Relaxed structures from a DFT study of these cases:
- Ti in place of one Ir atom 0.3 Å below the Al/Ir-terminated IrAl(110) surface
- Ti in place of one Ir atom 2.3 Å below the Al/Ir-terminated IrAl(110) surface
- Ti in place of one Ir atom 4.4 Å below the Al/Ir-terminated IrAl(110) surface

They can include metastable forms, forms that only their symmetry keeps from distorting, and reference structures, such as a clean host or a free molecule. Many lattices were held, and may come from another functional. Learned potentials proposed many of the starting structures, and made any amorphous part.

A slab (24 Al, 23 Ir and 1 Ti atoms), relaxed in rev-vdW-DF2 with the first 16 atoms held:
48
Lattice="7.3646 0 0 -2.4549 6.9434 0 0 0 24.1" pbc="T T F"
Al 3.682 0 5.5
Ir 6.137 0.868 5.5
Al 1.227 1.736 5.5
Ir 3.682 2.604 5.5
Al -1.227 3.472 5.5
Ir 1.227 4.34 5.5
Al 3.682 5.207 5.5
Ir -1.227 6.075 5.5
Al 0 0 7.626
Ir 2.455 0.868 7.626
Al 4.91 1.736 7.626
Ir 0 2.604 7.626
Al 2.455 3.472 7.626
Ir 4.91 4.34 7.626
Al 0 5.207 7.626
Ir 2.455 6.075 7.626
Al 3.675 0.006 9.737
Al 1.236 1.731 9.737
Al -1.219 3.466 9.724
Al 3.674 5.214 9.724
Ir 6.137 0.869 9.757
Ir 3.684 2.607 9.762
Ir 1.228 4.34 9.757
Ir -1.229 6.074 9.762
Ir 0.012 2.597 11.843
Ir 4.911 4.341 11.829
Ir 2.444 6.085 11.843
Al 0.015 0.007 11.913
Ir 2.456 0.869 11.898
Al 4.896 1.732 11.914
Al 2.456 3.457 11.914
Al 0.001 5.225 11.913
Al -1.219 3.469 13.895
Al 3.677 5.215 13.895
Ir 6.139 0.87 13.971
Ir 3.718 2.654 14.041
Ir 1.229 4.342 13.971
Ir -1.258 6.032 14.041
Al 1.213 1.75 14.076
Al 1.245 6.935 14.076
Ir -0.297 2.817 16.014
Ir 2.754 5.867 16.015
Ir 2.458 0.874 16.06
Ti 4.91 4.34 16.17
Al 0.012 0.271 16.356
Al 4.905 1.468 16.359
Al 2.202 3.379 16.36
Al 0.25 5.31 16.355

A slab (24 Al, 23 Ir and 1 Ti atoms), relaxed in rev-vdW-DF2 with the first 16 atoms held:
48
Lattice="7.3646 0 0 -2.4549 6.9434 0 0 0 24.1" pbc="T T F"
Al 3.682 0 5.5
Ir 6.137 0.868 5.5
Al 1.227 1.736 5.5
Ir 3.682 2.604 5.5
Al -1.227 3.472 5.5
Ir 1.227 4.34 5.5
Al 3.682 5.207 5.5
Ir -1.227 6.075 5.5
Al 0 0 7.626
Ir 2.455 0.868 7.626
Al 4.91 1.736 7.626
Ir 0 2.604 7.626
Al 2.455 3.472 7.626
Ir 4.91 4.34 7.626
Al 0 5.207 7.626
Ir 2.455 6.075 7.626
Al 3.676 0.001 9.736
Al 1.231 1.73 9.736
Al -1.229 3.479 9.736
Al 3.69 5.208 9.736
Ir 6.132 0.873 9.754
Ir 3.683 2.604 9.756
Ir 1.234 4.336 9.754
Ir -1.227 6.076 9.761
Ir 0.001 2.605 11.831
Ir 2.456 6.077 11.831
Al 7.361 0.005 11.894
Ir 2.465 0.881 11.897
Al 4.878 1.76 11.908
Al 2.488 3.45 11.908
Ir 4.902 4.328 11.899
Al 0.006 5.206 11.895
Ir 6.067 0.921 13.931
Ir 1.301 4.292 13.931
Al 1.128 1.71 14.001
Al -1.123 3.502 14.002
Al 3.676 5.315 14.001
Ir -1.226 6.077 13.998
Al 1.237 6.84 14
Ti 3.685 2.606 14.406
Ir 2.554 1.006 15.973
Ir 4.818 4.208 15.974
Ir 0.005 2.607 16.065
Ir 2.459 6.08 16.064
Al 7.35 0.016 16.213
Al 0.021 5.198 16.213
Al 5.078 1.623 16.628
Al 2.295 3.592 16.628

A slab (24 Al, 23 Ir and 1 Ti atoms), relaxed in rev-vdW-DF2 with the first 16 atoms held:
48
Lattice="7.3646 0 0 -2.4549 6.9434 0 0 0 24.1" pbc="T T F"
Al 3.682 0 5.5
Ir 6.137 0.868 5.5
Al 1.227 1.736 5.5
Ir 3.682 2.604 5.5
Al -1.227 3.472 5.5
Ir 1.227 4.34 5.5
Al 3.682 5.207 5.5
Ir -1.227 6.075 5.5
Al 0 0 7.626
Ir 2.455 0.868 7.626
Al 4.91 1.736 7.626
Ir 0 2.604 7.626
Al 2.455 3.472 7.626
Ir 4.91 4.34 7.626
Al 0 5.207 7.626
Ir 2.455 6.075 7.626
Ir 6.137 0.868 9.745
Al 1.225 1.738 9.713
Al 6.133 3.474 9.745
Ir 1.228 4.339 9.745
Al 3.687 5.204 9.745
Al 1.23 6.941 9.713
Ir 3.67 2.586 9.788
Ir -1.215 6.093 9.788
Al 4.999 1.777 11.891
Ir 0.08 2.547 11.867
Al 2.465 3.568 11.891
Ir 4.91 4.339 11.89
Al -0.009 5.11 11.89
Ir 2.375 6.131 11.867
Al 4.822 6.901 11.891
Ti 2.455 0.867 12.022
Ir 3.645 2.549 13.89
Ir -1.188 6.129 13.89
Ir 6.138 0.867 13.988
Ir 1.228 4.339 13.988
Al 6.129 3.477 14.079
Al 3.692 5.2 14.079
Al 1.173 1.774 14.211
Al 1.283 6.903 14.21
Ir 2.456 0.867 16.133
Ir -0.054 2.642 16.123
Ir 4.911 4.339 16.07
Ir 2.511 6.036 16.123
Al 0.015 0.013 16.358
Al 4.897 1.722 16.357
Al 2.448 3.454 16.357
Al 0.009 5.224 16.358
